Relaxed structures: P-3m1 Li2CeN2(0001) on P-3m1 MgCl2(0001)

1 cell of Li2CeN2(0001) on 1 of MgCl2(0001), with [1-210] along [11-20]; the film is strained by +1.3% and +1.3% in the plane and −0.6% along its normal. The learned potential PET-MAD placed the film on the substrate, for up to three pairs of terminations. DFT then relaxed up to 6 Å on each side of the interface, with the rest of the substrate held and the rest of the film rigid, and the same atoms of each slab alone.

The interface (5 Ce, 8 Cl, 10 Li, 4 Mg and 10 N atoms), relaxed in r2SCAN+rVV10:
37
Lattice="3.6148 0 0 -1.8074 3.1305 0 0 0 61.44" pbc="T T F"
Cl 1.804 1.04 6.565
Mg 1.801 3.126 7.943
Cl -0.005 2.082 9.308
Cl 1.807 1.044 12.401
Mg 0 0 13.767
Cl 0 2.087 15.133
Cl 1.807 1.044 18.246
Mg 0 0 19.612
Cl 0 2.087 20.978
Cl 1.813 1.037 23.979
Mg -1.802 3.124 25.348
Cl 0.006 2.081 26.706
Li 0.004 2.088 29.287
N 0.004 0 30.14
Ce 1.812 1.044 31.364
N 0.004 2.087 32.574
Li 0.004 0 33.489
Li 0.004 2.087 34.603
N 0.004 0 35.517
Ce 1.811 1.044 36.734
N 0.004 2.087 37.952
Li 0.004 0 38.866
Li 0.004 2.087 39.997
N 0.004 0 40.911
Ce 1.811 1.044 42.128
N 0.004 2.087 43.346
Li 0.004 0 44.26
Li 0.004 2.087 45.391
N 0.004 0 46.305
Ce 1.811 1.044 47.522
N 0.004 2.087 48.74
Li 0.004 0 49.654
Li 0.005 2.086 50.727
N 0.008 0.003 51.651
Ce 1.811 1.054 52.849
N 0.007 2.09 54.085
Li 0.005 0.009 54.947

The strained slab of P-3m1 Li2CeN2(0001) alone (5 Ce, 10 Li and 10 N atoms), relaxed in r2SCAN+rVV10:
25
Lattice="3.6148 0 0 -1.8074 3.1305 0 0 0 40.32" pbc="T T F"
Li 0.009 2.09 7.307
N 0.009 0.002 8.178
Ce 1.815 1.046 9.401
N 0.007 2.088 10.612
Li 0.007 0 11.524
Li 0.005 2.087 12.637
N 0.005 0 13.55
Ce 1.812 1.044 14.768
N 0.005 2.087 15.986
Li 0.005 0 16.899
Li 0.005 2.087 18.031
N 0.005 0 18.944
Ce 1.812 1.044 20.162
N 0.005 2.087 21.38
Li 0.005 0 22.293
Li 0.005 2.087 23.425
N 0.005 0 24.338
Ce 1.812 1.044 25.556
N 0.005 2.087 26.774
Li 0.005 0 27.687
Li 0.006 2.086 28.76
N 0.009 0.003 29.684
Ce 1.812 1.054 30.883
N 0.008 2.09 32.119
Li 0.006 0.009 32.98
